Relaxed structures from a DFT study of the reaction O-H* + AlBr3 → O-AlBr2* + HBr (first ligand exchange) on hydroxylated α-Al2O3(0001), with 15.3 bridging OH per nm²

They can include metastable forms and reference structures, such as a clean host or a free molecule. Learned potentials proposed many of the starting structures, and made any amorphous part.

A slab (Al50Br3H21O84), relaxed in r2SCAN+rVV10 with the first 35 atoms held:
158
Lattice="12.5758 0 0 -6.2879 10.891 0 0 0 22.5" pbc="T T F"
Al 0.001 0 6
Al 8.085 1.556 6
Al 3.594 3.112 6
Al -0.897 4.668 6
Al 7.187 6.224 6
Al 2.696 7.78 6
Al -1.796 9.335 6
O 11.002 0.59 6.137
O 1.299 1.069 6.137
O 3.871 1.453 6.137
O 6.511 2.146 6.137
O 9.383 2.625 6.137
O -0.621 3.009 6.137
O 2.019 3.702 6.137
O 4.892 4.181 6.137
O 7.464 4.565 6.137
O -2.472 5.258 6.137
O 0.401 5.737 6.137
O 2.972 6.121 6.137
O 5.612 6.814 6.137
O -4.091 7.293 6.137
O -1.519 7.677 6.137
O 1.121 8.369 6.137
O 3.994 8.848 6.137
O 6.565 9.233 6.137
O -3.37 9.925 6.137
O -0.498 10.404 6.137
O 2.074 10.789 6.137
Al 5.391 1.038 7.002
Al 0.899 2.594 7.002
Al 8.984 4.149 7.002
Al 4.492 5.705 7.002
Al 0.001 7.261 7.002
Al -4.491 8.817 7.002
Al 3.594 10.373 7.002
Al 2.695 0.515 7.282
Al 10.778 2.072 7.282
Al 6.292 3.63 7.281
Al 1.797 5.188 7.274
Al -2.696 6.745 7.281
Al 5.393 8.299 7.281
Al 0.898 9.857 7.282
O 4.275 0.07 8.283
O 6.787 0.562 8.281
O 9.598 0.934 8.282
O -0.217 1.619 8.286
O 2.295 2.114 8.278
O 5.108 2.492 8.28
O 7.872 3.175 8.285
O 10.386 3.664 8.282
O 0.611 4.042 8.28
O 3.378 4.731 8.277
O 5.893 5.222 8.278
O 8.704 5.595 8.28
O -1.117 6.292 8.275
O 1.399 6.785 8.275
O 4.21 7.155 8.27
O 6.976 7.842 8.277
O -3.091 8.34 8.275
O -0.286 8.715 8.281
O 2.474 9.404 8.277
O 4.992 9.895 8.278
O -4.776 10.267 8.277
Al 3.599 3.107 9.135
Al -0.907 4.67 9.137
Al 2.699 7.79 9.141
Al 8.086 1.554 9.163
Al 7.197 6.222 9.155
Al -1.804 9.34 9.16
Al 6.29 10.88 9.16
Al 5.39 1.038 9.622
Al 0.888 2.567 9.602
Al 8.979 4.143 9.625
Al 4.515 5.711 9.597
Al -0.018 7.286 9.602
Al -4.488 8.811 9.618
Al 3.591 10.379 9.62
O 2.198 3.606 10.444
O 0.208 5.631 10.432
O 2.974 6.349 10.428
O 5.812 6.701 10.443
O 3.806 8.737 10.447
O 8.356 0.126 10.464
O 11.188 0.475 10.48
O 1.105 0.952 10.468
O 3.858 1.686 10.463
O 6.687 2.043 10.478
O 9.206 2.52 10.483
O -0.596 3.219 10.502
O 4.688 4.086 10.482
O 7.461 4.783 10.472
O -2.275 5.135 10.467
O 8.314 7.178 10.467
O -1.528 7.903 10.46
O 1.303 8.245 10.48
O 6.564 9.444 10.464
O -3.186 9.814 10.468
O -0.682 10.297 10.47
Al 1.797 5.223 11.203
Al 2.686 0.512 11.404
Al 10.781 2.052 11.433
Al 6.289 3.634 11.428
Al -2.683 6.737 11.409
Al 5.395 8.273 11.401
Al 0.905 9.865 11.407
Al 8.057 1.585 11.741
Al 3.581 3.128 11.698
Al -0.903 4.654 11.707
Al 7.173 6.238 11.724
Al 2.702 7.819 11.721
Al -1.804 9.353 11.736
Al 6.259 10.861 11.736
O 2.361 2.071 12.531
O -1.254 6.199 12.52
O 4.219 7.294 12.496
O 6.92 0.455 12.603
O 9.586 1.101 12.579
O 5.076 2.687 12.591
O 7.646 3.101 12.637
H 1.06 3.4 12.613
O -1.978 3.539 12.637
O 0.73 4.322 12.636
O 3.13 4.716 12.633
O 6.003 5.133 12.577
O 8.706 5.761 12.586
O 1.57 6.622 12.64
O 6.772 7.753 12.615
O -2.934 8.22 12.609
O -0.253 8.874 12.573
O 2.268 9.316 12.614
O 5.113 9.737 12.583
O -4.766 10.447 12.579
O -2.237 10.885 12.614
H 4.795 0.614 12.683
O -0.483 1.435 12.688
H 8.375 3.741 12.692
H 3.917 5.308 12.652
H 0.67 7.015 12.673
H 7.515 8.376 12.654
H 3.028 9.918 12.681
H 0.282 1.9 13.031
H 7.237 0.201 13.473
H 9.774 1.281 13.5
H 2.507 2.001 13.493
H 5.204 2.864 13.525
H -1.679 3.334 13.527
H 6.191 4.965 13.503
H 8.799 6.013 13.506
H -1.204 6.239 13.493
H 4.307 7.285 13.463
H -2.65 8.047 13.51
H -0.099 9.045 13.504
H 5.367 9.465 13.468
H -4.576 10.635 13.499
Al 1.827 5.249 14.056
Br 1.922 3.159 15.343
Br -0.061 6.139 15.348
Br 3.54 6.342 15.359

A slab (Al50Br3H21O84), relaxed in r2SCAN+rVV10 with the first 35 atoms held:
158
Lattice="12.5758 0 0 -6.2879 10.891 0 0 0 22.5" pbc="T T F"
Al 0.001 0 6
Al 8.085 1.556 6
Al 3.594 3.112 6
Al -0.897 4.668 6
Al 7.187 6.224 6
Al 2.696 7.78 6
Al -1.796 9.335 6
O 11.002 0.59 6.137
O 1.299 1.069 6.137
O 3.871 1.453 6.137
O 6.511 2.146 6.137
O 9.383 2.625 6.137
O -0.621 3.009 6.137
O 2.019 3.702 6.137
O 4.892 4.181 6.137
O 7.464 4.565 6.137
O -2.472 5.258 6.137
O 0.401 5.737 6.137
O 2.972 6.121 6.137
O 5.612 6.814 6.137
O -4.091 7.293 6.137
O -1.519 7.677 6.137
O 1.121 8.369 6.137
O 3.994 8.848 6.137
O 6.565 9.233 6.137
O -3.37 9.925 6.137
O -0.498 10.404 6.137
O 2.074 10.789 6.137
Al 5.391 1.038 7.002
Al 0.899 2.594 7.002
Al 8.984 4.149 7.002
Al 4.492 5.705 7.002
Al 0.001 7.261 7.002
Al -4.491 8.817 7.002
Al 3.594 10.373 7.002
Al 2.695 0.518 7.283
Al 10.78 2.073 7.281
Al 6.291 3.63 7.28
Al 1.797 5.187 7.28
Al -2.696 6.743 7.278
Al 5.391 8.299 7.283
Al 0.9 9.856 7.279
O 4.276 0.069 8.279
O 6.79 0.557 8.275
O 9.6 0.93 8.277
O -0.213 1.622 8.28
O 2.297 2.125 8.291
O 5.11 2.493 8.284
O 7.871 3.174 8.278
O 10.382 3.669 8.272
O 0.621 4.046 8.287
O 3.378 4.729 8.289
O 5.886 5.221 8.282
O 8.697 5.598 8.274
O -1.119 6.291 8.269
O 1.401 6.782 8.277
O 4.203 7.151 8.282
O 6.97 7.844 8.277
O -3.093 8.34 8.275
O -0.286 8.713 8.277
O 2.48 9.4 8.277
O 4.994 9.893 8.278
O -4.774 10.271 8.277
Al -0.908 4.668 9.139
Al 7.189 6.221 9.15
Al 0.003 0 9.156
Al 8.09 1.55 9.151
Al 3.604 3.11 9.152
Al 2.693 7.783 9.152
Al -1.801 9.338 9.151
Al 5.396 1.033 9.614
Al 0.899 2.595 9.62
Al 8.976 4.142 9.611
Al 4.495 5.705 9.614
Al -0.012 7.28 9.597
Al -4.493 8.816 9.612
Al 3.597 10.368 9.614
O 0.18 5.64 10.426
O 8.366 0.111 10.463
O 11.191 0.475 10.466
O 1.118 0.969 10.469
O 3.862 1.676 10.452
O 6.708 2.029 10.456
O 9.206 2.513 10.463
O -0.623 3.234 10.458
O 2.221 3.619 10.522
O 4.693 4.084 10.51
O 7.461 4.783 10.458
O -2.297 5.139 10.46
O 2.967 6.311 10.481
O 5.804 6.702 10.454
O 8.302 7.183 10.457
O -1.525 7.9 10.458
O 1.313 8.251 10.456
O 3.811 8.728 10.461
O 6.569 9.458 10.462
O -3.186 9.813 10.462
O -0.679 10.294 10.464
Al 1.71 5.219 11.311
Al 2.695 0.509 11.397
Al 10.786 2.066 11.394
Al 6.318 3.619 11.401
Al -2.699 6.737 11.387
Al 5.404 8.296 11.394
Al 0.908 9.84 11.391
Al 12.557 0.016 11.734
Al 8.075 1.563 11.723
Al 3.606 3.087 11.727
Al -0.938 4.677 11.711
Al 7.171 6.242 11.717
Al 2.702 7.792 11.734
Al -1.815 9.348 11.72
O 5.158 2.619 12.522
O 0.641 4.237 12.532
O 1.582 6.628 12.538
O 4.243 7.312 12.541
O 6.942 0.432 12.604
H 4.826 0.586 12.646
O 9.613 1.092 12.567
O -0.418 1.542 12.624
O 2.457 2.011 12.609
O 7.676 3.085 12.622
O -2.039 3.551 12.612
O 6.033 5.109 12.579
O 8.706 5.76 12.56
O -1.32 6.205 12.607
H -0.598 6.854 12.617
O 6.774 7.762 12.614
O -2.948 8.22 12.596
O -0.274 8.86 12.567
O 2.271 9.302 12.627
O 5.137 9.776 12.598
O -4.763 10.443 12.572
O -2.217 10.867 12.614
H 0.337 2.151 12.66
H 8.426 3.702 12.666
H 4.132 5.216 12.707
H 7.528 8.373 12.654
H 3.026 9.914 12.672
O 3.382 4.604 12.939
H 7.307 0.169 13.453
H 9.779 1.329 13.479
H 2.79 1.746 13.476
H 5.357 2.623 13.46
H -1.667 3.285 13.457
H 0.695 4.521 13.454
H 6.309 4.909 13.478
H 8.861 5.985 13.478
H 1.525 6.512 13.49
H 4.444 7.4 13.476
H -2.603 7.957 13.452
H -0.12 9.125 13.475
H 5.458 9.492 13.457
H -4.591 10.67 13.486
Al 3.335 4.562 14.755
Br 3.815 2.467 15.591
Br 1.27 5.239 15.565
Br 4.903 6.038 15.573

A slab (Al50Br3H21O84), relaxed in r2SCAN+rVV10 with the first 35 atoms held:
158
Lattice="12.5758 0 0 -6.2879 10.891 0 0 0 22.5" pbc="T T F"
Al 0.001 0 6
Al 8.085 1.556 6
Al 3.594 3.112 6
Al -0.897 4.668 6
Al 7.187 6.224 6
Al 2.696 7.78 6
Al -1.796 9.335 6
O 11.002 0.59 6.137
O 1.299 1.069 6.137
O 3.871 1.453 6.137
O 6.511 2.146 6.137
O 9.383 2.625 6.137
O -0.621 3.009 6.137
O 2.019 3.702 6.137
O 4.892 4.181 6.137
O 7.464 4.565 6.137
O -2.472 5.258 6.137
O 0.401 5.737 6.137
O 2.972 6.121 6.137
O 5.612 6.814 6.137
O -4.091 7.293 6.137
O -1.519 7.677 6.137
O 1.121 8.369 6.137
O 3.994 8.848 6.137
O 6.565 9.233 6.137
O -3.37 9.925 6.137
O -0.498 10.404 6.137
O 2.074 10.789 6.137
Al 5.391 1.038 7.002
Al 0.899 2.594 7.002
Al 8.984 4.149 7.002
Al 4.492 5.705 7.002
Al 0.001 7.261 7.002
Al -4.491 8.817 7.002
Al 3.594 10.373 7.002
Al 2.695 0.518 7.283
Al 10.78 2.073 7.281
Al 6.291 3.63 7.281
Al 1.797 5.187 7.28
Al -2.696 6.743 7.279
Al 5.391 8.299 7.282
Al 0.9 9.856 7.278
O 4.276 0.068 8.28
O 6.789 0.557 8.274
O 9.6 0.93 8.276
O -0.213 1.623 8.28
O 2.297 2.125 8.291
O 5.109 2.493 8.283
O 7.871 3.175 8.278
O 10.382 3.669 8.273
O 0.621 4.046 8.288
O 3.378 4.729 8.287
O 5.887 5.222 8.283
O 8.698 5.599 8.276
O -1.118 6.29 8.272
O 1.401 6.781 8.276
O 4.204 7.151 8.281
O 6.97 7.844 8.278
O -3.093 8.339 8.275
O -0.286 8.713 8.276
O 2.48 9.4 8.274
O 4.994 9.893 8.277
O -4.774 10.27 8.277
Al -0.908 4.666 9.143
Al 2.693 7.783 9.146
Al 0.003 0 9.154
Al 8.09 1.55 9.151
Al 3.603 3.111 9.151
Al 7.189 6.222 9.154
Al -1.801 9.337 9.152
Al 5.396 1.032 9.612
Al 0.899 2.596 9.622
Al 8.977 4.143 9.612
Al 4.496 5.706 9.612
Al -0.013 7.279 9.598
Al -4.494 8.815 9.613
Al 3.597 10.369 9.613
O 0.182 5.64 10.434
O 8.366 0.112 10.46
O 11.191 0.474 10.465
O 1.118 0.967 10.467
O 3.864 1.676 10.452
O 6.707 2.028 10.452
O 9.206 2.513 10.462
O -0.624 3.234 10.458
O 2.225 3.621 10.521
O 4.693 4.085 10.507
O 7.459 4.784 10.46
O -2.296 5.14 10.463
O 2.969 6.311 10.478
O 5.8 6.699 10.462
O 8.299 7.183 10.462
O -1.525 7.9 10.459
O 1.312 8.251 10.451
O 3.812 8.729 10.456
O 6.567 9.457 10.463
O -3.186 9.812 10.463
O -0.68 10.294 10.463
Al 1.715 5.221 11.318
Al 2.697 0.506 11.394
Al 10.785 2.067 11.393
Al 6.314 3.616 11.394
Al -2.699 6.74 11.39
Al 5.402 8.294 11.397
Al 0.908 9.842 11.391
Al 12.555 0.014 11.73
Al 8.074 1.564 11.722
Al 3.613 3.086 11.724
Al -0.94 4.68 11.72
Al 7.166 6.238 11.727
Al 2.697 7.792 11.718
Al -1.813 9.351 11.724
O 5.156 2.607 12.526
O 0.643 4.24 12.524
O 1.569 6.637 12.541
O 4.235 7.31 12.545
O 6.945 0.432 12.6
O 9.613 1.092 12.565
O -0.42 1.539 12.622
O 2.454 2.011 12.59
O 7.674 3.088 12.613
O -2.037 3.549 12.616
O 6.029 5.106 12.593
O 8.706 5.76 12.562
O -1.323 6.207 12.613
H -0.585 6.838 12.63
O 6.773 7.761 12.62
O -2.948 8.223 12.599
O -0.272 8.863 12.565
O 2.274 9.301 12.619
O 5.136 9.774 12.6
O -4.765 10.442 12.569
O -2.219 10.871 12.617
H 4.816 0.6 12.651
H 0.339 2.144 12.654
H 8.422 3.706 12.66
H 4.139 5.207 12.716
H 7.53 8.368 12.652
H 3.026 9.916 12.665
O 3.382 4.6 12.945
H 7.3 0.174 13.454
H 9.779 1.325 13.478
H 2.69 1.752 13.485
H 5.379 2.732 13.455
H -1.67 3.277 13.46
H 0.737 4.343 13.475
H 6.317 4.838 13.474
H 8.866 5.973 13.481
H 1.695 6.551 13.491
H 4.338 7.508 13.479
H -2.597 7.954 13.451
H -0.105 9.111 13.474
H 5.472 9.497 13.456
H -4.592 10.646 13.488
Al 3.325 4.559 14.764
Br 1.595 3.244 15.52
Br 5.314 3.762 15.624
Br 2.971 6.696 15.565

A slab (Al50Br3H21O84), relaxed in r2SCAN+rVV10 with the first 35 atoms held:
158
Lattice="12.5758 0 0 -6.2879 10.891 0 0 0 22.5" pbc="T T F"
Al 0.001 0 6
Al 8.085 1.556 6
Al 3.594 3.112 6
Al -0.897 4.668 6
Al 7.187 6.224 6
Al 2.696 7.78 6
Al -1.796 9.335 6
O 11.002 0.59 6.137
O 1.299 1.069 6.137
O 3.871 1.453 6.137
O 6.511 2.146 6.137
O 9.383 2.625 6.137
O -0.621 3.009 6.137
O 2.019 3.702 6.137
O 4.892 4.181 6.137
O 7.464 4.565 6.137
O -2.472 5.258 6.137
O 0.401 5.737 6.137
O 2.972 6.121 6.137
O 5.612 6.814 6.137
O -4.091 7.293 6.137
O -1.519 7.677 6.137
O 1.121 8.369 6.137
O 3.994 8.848 6.137
O 6.565 9.233 6.137
O -3.37 9.925 6.137
O -0.498 10.404 6.137
O 2.074 10.788 6.137
Al 5.39 1.038 7.002
Al 0.899 2.594 7.002
Al 8.984 4.149 7.002
Al 4.492 5.705 7.002
Al 0.001 7.261 7.002
Al -4.49 8.817 7.002
Al 3.594 10.373 7.002
Al 2.694 0.52 7.278
Al 10.78 2.075 7.283
Al 6.29 3.632 7.279
Al 1.797 5.186 7.283
Al -2.694 6.74 7.281
Al 5.393 8.298 7.281
Al 0.899 9.855 7.28
O 4.27 0.068 8.27
O 6.79 0.558 8.277
O 9.593 0.927 8.283
O -0.216 1.621 8.277
O 2.297 2.117 8.275
O 5.104 2.49 8.277
O 7.87 3.176 8.277
O 10.383 3.669 8.279
O 0.615 4.048 8.277
O 3.378 4.737 8.279
O 5.891 5.225 8.275
O 8.702 5.598 8.277
O -1.111 6.29 8.28
O 1.399 6.793 8.291
O 4.212 7.161 8.284
O 6.973 7.842 8.278
O -3.092 8.336 8.272
O -0.277 8.713 8.287
O 2.479 9.397 8.289
O 4.988 9.888 8.282
O -4.777 10.266 8.274
Al -1.806 9.335 9.139
Al -6.285 10.889 9.149
Al 8.082 1.56 9.152
Al 3.588 3.115 9.151
Al -0.895 4.668 9.156
Al 7.192 6.217 9.152
Al 2.706 7.778 9.153
Al 5.377 1.057 9.597
Al 0.896 2.593 9.612
Al 8.987 4.145 9.615
Al 4.498 5.701 9.614
Al 0 7.262 9.62
Al -4.498 8.809 9.611
Al 3.596 10.373 9.615
O -0.718 10.307 10.426
O 8.357 0.088 10.482
O 11.194 0.478 10.454
O 1.116 0.959 10.457
O 3.865 1.677 10.458
O 6.702 2.027 10.456
O 9.2 2.505 10.461
O -0.618 3.235 10.463
O 2.204 3.59 10.462
O 4.711 4.071 10.464
O 7.467 4.779 10.463
O -2.282 5.142 10.467
O 0.22 5.636 10.469
O 2.964 6.344 10.452
O 5.81 6.697 10.456
O 8.307 7.18 10.463
O -1.521 7.901 10.458
O 1.323 8.287 10.522
O 3.795 8.751 10.511
O 6.563 9.45 10.458
O -3.195 9.807 10.461
Al 0.811 9.886 11.311
Al 2.691 0.514 11.388
Al 10.794 2.072 11.395
Al 6.298 3.617 11.39
Al 1.797 5.177 11.397
Al -2.688 6.734 11.394
Al 5.42 8.287 11.401
Al 12.561 0.019 11.718
Al 8.092 1.569 11.734
Al 3.574 3.125 11.72
Al -0.917 4.683 11.734
Al 7.176 6.231 11.724
Al 2.709 7.755 11.727
Al -1.837 9.345 11.712
O 6.973 0.404 12.539
O 9.633 1.088 12.541
O 4.26 7.286 12.522
O -0.257 8.904 12.532
H 4.792 0.631 12.617
O -0.412 1.538 12.614
O 2.442 1.997 12.596
O 5.116 2.638 12.568
O 7.661 3.078 12.627
O -2.05 3.552 12.598
O 0.627 4.219 12.572
O 3.172 4.644 12.614
O 6.045 5.099 12.605
H 3.927 5.255 12.646
O 8.715 5.759 12.567
O -1.317 6.21 12.624
O 1.559 6.679 12.609
O 6.778 7.753 12.622
O -2.937 8.219 12.612
O 5.136 9.776 12.579
O -4.768 10.429 12.561
O -2.219 10.873 12.608
H 0.342 2.15 12.654
H 8.416 3.69 12.671
H -0.562 6.819 12.659
H 7.528 8.369 12.667
H 3.23 9.887 12.707
O 2.484 9.271 12.939
H 6.912 0.29 13.491
H 9.834 1.176 13.477
H 2.788 1.734 13.452
H 5.267 2.908 13.475
H -1.729 3.269 13.457
H 0.799 4.446 13.487
H 6.413 4.834 13.451
H 8.882 5.995 13.479
H 1.891 6.413 13.476
H 4.46 7.29 13.46
H -2.567 7.954 13.458
H -0.203 9.187 13.454
H 5.413 9.575 13.478
H -4.614 10.655 13.478
Al 2.439 9.228 14.755
Br 2.925 7.133 15.59
Br 0.372 9.899 15.567
Br 4.004 10.707 15.574

A slab (Al50Br2H20O84), relaxed in r2SCAN+rVV10 with the first 35 atoms held:
156
Lattice="12.5758 0 0 -6.2879 10.891 0 0 0 22.5" pbc="T T F"
Al 0.001 0 6
Al 8.085 1.556 6
Al 3.594 3.112 6
Al -0.897 4.668 6
Al 7.187 6.224 6
Al 2.696 7.78 6
Al -1.796 9.335 6
O 11.002 0.59 6.137
O 1.299 1.069 6.137
O 3.871 1.453 6.137
O 6.511 2.146 6.137
O 9.383 2.625 6.137
O -0.621 3.009 6.137
O 2.019 3.702 6.137
O 4.892 4.181 6.137
O 7.464 4.565 6.137
O -2.472 5.258 6.137
O 0.401 5.737 6.137
O 2.972 6.121 6.137
O 5.612 6.814 6.137
O -4.091 7.293 6.137
O -1.519 7.677 6.137
O 1.121 8.369 6.137
O 3.994 8.848 6.137
O 6.565 9.233 6.137
O -3.37 9.925 6.137
O -0.498 10.404 6.137
O 2.074 10.789 6.137
Al 5.391 1.038 7.002
Al 0.899 2.594 7.002
Al 8.984 4.149 7.002
Al 4.492 5.705 7.002
Al 0.001 7.261 7.002
Al -4.491 8.817 7.002
Al 3.594 10.373 7.002
Al 2.698 0.522 7.281
Al 10.778 2.077 7.281
Al 6.286 3.628 7.284
Al 1.796 5.182 7.28
Al -2.693 6.741 7.278
Al 5.391 8.3 7.277
Al 0.899 9.857 7.283
O 4.282 0.065 8.283
O 6.791 0.557 8.281
O 9.597 0.931 8.28
O -0.219 1.624 8.28
O 2.295 2.114 8.277
O 5.104 2.487 8.28
O 7.864 3.177 8.281
O 10.376 3.671 8.275
O 0.608 4.047 8.279
O 3.372 4.731 8.282
O 5.884 5.23 8.277
O 8.696 5.602 8.271
O -1.115 6.291 8.281
O 1.396 6.777 8.278
O 4.201 7.156 8.275
O 6.97 7.849 8.274
O -3.085 8.342 8.277
O -0.276 8.711 8.282
O 2.486 9.397 8.289
O 4.995 9.895 8.284
O -4.767 10.273 8.27
Al 7.185 6.223 9.135
Al 2.688 7.765 9.135
Al 0.013 0.012 9.15
Al 8.082 1.555 9.159
Al 3.592 3.101 9.17
Al -0.907 4.664 9.152
Al -1.783 9.339 9.155
Al 5.384 1.04 9.626
Al 0.885 2.594 9.615
Al 8.966 4.148 9.613
Al 4.478 5.691 9.61
Al -0.001 7.261 9.612
Al -4.462 8.831 9.592
Al 3.596 10.383 9.611
O 8.293 7.193 10.442
O 6.602 9.489 10.427
O 8.368 0.116 10.466
O 11.187 0.478 10.473
O 1.109 0.971 10.471
O 3.87 1.677 10.478
O 6.685 2.033 10.479
O 9.187 2.52 10.464
O -0.637 3.239 10.463
O 2.188 3.581 10.461
O 4.685 4.073 10.464
O 7.442 4.8 10.45
O -2.303 5.154 10.455
O 0.205 5.643 10.476
O 2.965 6.336 10.475
O 5.769 6.73 10.457
O -1.515 7.9 10.47
O 1.323 8.25 10.471
O 3.846 8.717 10.476
O -3.171 9.822 10.462
O -0.665 10.288 10.48
Al 5.483 8.367 11.282
Al 2.702 0.524 11.406
Al 10.766 2.082 11.401
Al 6.26 3.64 11.415
Al 1.765 5.132 11.382
Al -2.72 6.748 11.381
Al 0.931 9.843 11.392
Al -0.025 0.044 11.743
Al 8.047 1.587 11.736
Al -0.958 4.701 11.726
Al 7.183 6.247 11.698
Al 2.758 7.789 11.687
Al -1.806 9.356 11.723
Al 3.551 3.167 11.771
O 5.986 5.187 12.518
O 5.12 9.732 12.544
O 6.945 0.411 12.61
O 9.589 1.104 12.575
O -0.445 1.55 12.637
O 2.427 1.986 12.602
O 5.089 2.703 12.613
O 7.63 3.112 12.616
O 10.492 3.567 12.599
O 0.549 4.259 12.592
O 3.069 4.644 12.631
O 8.69 5.775 12.55
O -1.386 6.22 12.623
H 4.783 6.451 12.597
O 6.736 7.772 12.558
O -2.967 8.242 12.578
O -0.26 8.817 12.609
O 2.31 9.28 12.604
O -4.779 10.428 12.567
O -2.208 10.864 12.634
H 4.806 0.616 12.686
H 0.301 2.171 12.688
H 8.374 3.733 12.673
O 1.696 6.669 12.676
H -0.77 6.961 12.664
H 7.469 8.405 12.651
H 3.047 9.911 12.671
O 4.114 7.139 12.855
H 0.94 7.104 13.086
H 5.367 9.377 13.403
H 7.306 0.189 13.472
H 9.76 1.352 13.484
H 2.744 1.772 13.483
H 5.221 3.019 13.514
H -1.723 3.33 13.457
H 0.686 4.533 13.507
H 6.033 5.044 13.479
H 8.854 5.944 13.477
H -2.696 7.99 13.463
H -0.159 9.183 13.493
H -4.607 10.647 13.483
Al 3.106 5.878 13.85
Br 4.825 5.137 15.377
Br 1.434 5.988 15.539

A slab (Al50Br2H20O84), relaxed in r2SCAN+rVV10 with the first 35 atoms held:
156
Lattice="12.5758 0 0 -6.2879 10.891 0 0 0 22.5" pbc="T T F"
Al 0.001 0 6
Al 8.085 1.556 6
Al 3.594 3.112 6
Al -0.897 4.668 6
Al 7.187 6.224 6
Al 2.696 7.78 6
Al -1.796 9.335 6
O 11.002 0.59 6.137
O 1.299 1.069 6.137
O 3.871 1.453 6.137
O 6.511 2.146 6.137
O 9.383 2.625 6.137
O -0.621 3.009 6.137
O 2.019 3.702 6.137
O 4.892 4.181 6.137
O 7.464 4.565 6.137
O -2.472 5.258 6.137
O 0.401 5.737 6.137
O 2.972 6.121 6.137
O 5.612 6.814 6.137
O -4.091 7.293 6.137
O -1.519 7.677 6.137
O 1.121 8.369 6.137
O 3.994 8.848 6.137
O 6.565 9.233 6.137
O -3.37 9.925 6.137
O -0.498 10.404 6.137
O 2.074 10.789 6.137
Al 5.391 1.038 7.002
Al 0.899 2.594 7.002
Al 8.984 4.149 7.002
Al 4.492 5.705 7.002
Al 0.001 7.261 7.002
Al -4.491 8.817 7.002
Al 3.594 10.373 7.002
Al 2.695 0.519 7.283
Al 10.78 2.072 7.28
Al 6.291 3.63 7.281
Al 1.798 5.188 7.28
Al -2.696 6.743 7.278
Al 5.39 8.299 7.282
Al 0.9 9.855 7.28
O 4.276 0.069 8.284
O 6.788 0.557 8.277
O 9.598 0.93 8.277
O -0.212 1.622 8.277
O 2.299 2.124 8.291
O 5.109 2.491 8.286
O 7.868 3.174 8.281
O 10.377 3.669 8.269
O 0.621 4.048 8.285
O 3.381 4.728 8.287
O 5.89 5.22 8.281
O 8.697 5.598 8.276
O -1.12 6.29 8.27
O 1.4 6.784 8.278
O 4.207 7.151 8.279
O 6.971 7.845 8.276
O -3.093 8.341 8.275
O -0.285 8.713 8.28
O 2.475 9.399 8.278
O 4.993 9.894 8.274
O -4.773 10.271 8.278
Al -0.911 4.665 9.135
Al 7.19 6.224 9.149
Al 0.002 0.001 9.152
Al 8.089 1.548 9.152
Al 3.604 3.11 9.158
Al 2.698 7.783 9.158
Al -1.801 9.336 9.156
Al 5.392 1.03 9.616
Al 0.899 2.596 9.618
Al 8.975 4.142 9.611
Al 4.499 5.704 9.61
Al -0.015 7.281 9.597
Al -4.491 8.818 9.612
Al 3.594 10.367 9.613
O -0.635 3.231 10.437
O 0.182 5.648 10.433
O 8.363 0.11 10.462
O 11.191 0.476 10.46
O 1.121 0.972 10.471
O 3.866 1.679 10.468
O 6.702 2.024 10.463
O 9.198 2.512 10.464
O 2.228 3.621 10.507
O 4.702 4.083 10.507
O 7.459 4.783 10.466
O -2.297 5.141 10.459
O 2.971 6.318 10.463
O 5.807 6.698 10.451
O 8.303 7.183 10.459
O -1.528 7.9 10.458
O 1.306 8.23 10.48
O 3.802 8.732 10.45
O 6.568 9.461 10.455
O -3.184 9.813 10.468
O -0.678 10.291 10.47
Al 1.721 5.234 11.292
Al 2.699 0.509 11.402
Al 10.784 2.066 11.388
Al 6.314 3.61 11.385
Al -2.695 6.737 11.389
Al 5.396 8.305 11.373
Al 0.913 9.835 11.396
Al 12.557 0.018 11.728
Al 8.072 1.559 11.728
Al 3.591 3.104 11.743
Al -0.935 4.675 11.704
Al 7.165 6.249 11.717
Al -1.808 9.346 11.729
Al 2.678 7.76 11.755
O 5.148 2.617 12.546
O 0.649 4.198 12.466
O 4.266 7.333 12.514
O 6.948 0.425 12.612
O 9.613 1.095 12.563
O -0.419 1.543 12.617
O 2.45 2.012 12.62
H 0.337 2.152 12.636
O 7.669 3.09 12.622
O -2.039 3.551 12.603
O 6.025 5.108 12.611
O 8.698 5.761 12.565
O -1.318 6.193 12.609
O 6.772 7.77 12.607
O -2.94 8.216 12.605
H 7.527 8.379 12.646
O -0.264 8.847 12.564
O 2.273 9.293 12.626
O 5.133 9.785 12.589
O -4.764 10.44 12.567
O -2.214 10.868 12.626
H 4.828 0.589 12.652
H 8.425 3.701 12.654
O 1.716 6.533 12.695
H -0.578 6.818 12.667
H 3.041 9.887 12.665
H 4.334 5.031 12.761
O 3.435 4.61 12.898
H 7.326 0.144 13.449
H 0.666 4.256 13.434
H 4.471 7.522 13.437
H 9.796 1.309 13.478
H 2.764 1.754 13.49
H 5.351 2.768 13.469
H -1.686 3.298 13.46
H 6.386 4.861 13.467
H 8.866 5.999 13.477
H -2.583 7.946 13.454
H -0.08 9.059 13.479
H 5.443 9.502 13.453
H -4.601 10.646 13.487
Al 2.532 5.727 14.007
Br 1.192 4.529 15.508
Br 3.896 6.828 15.538
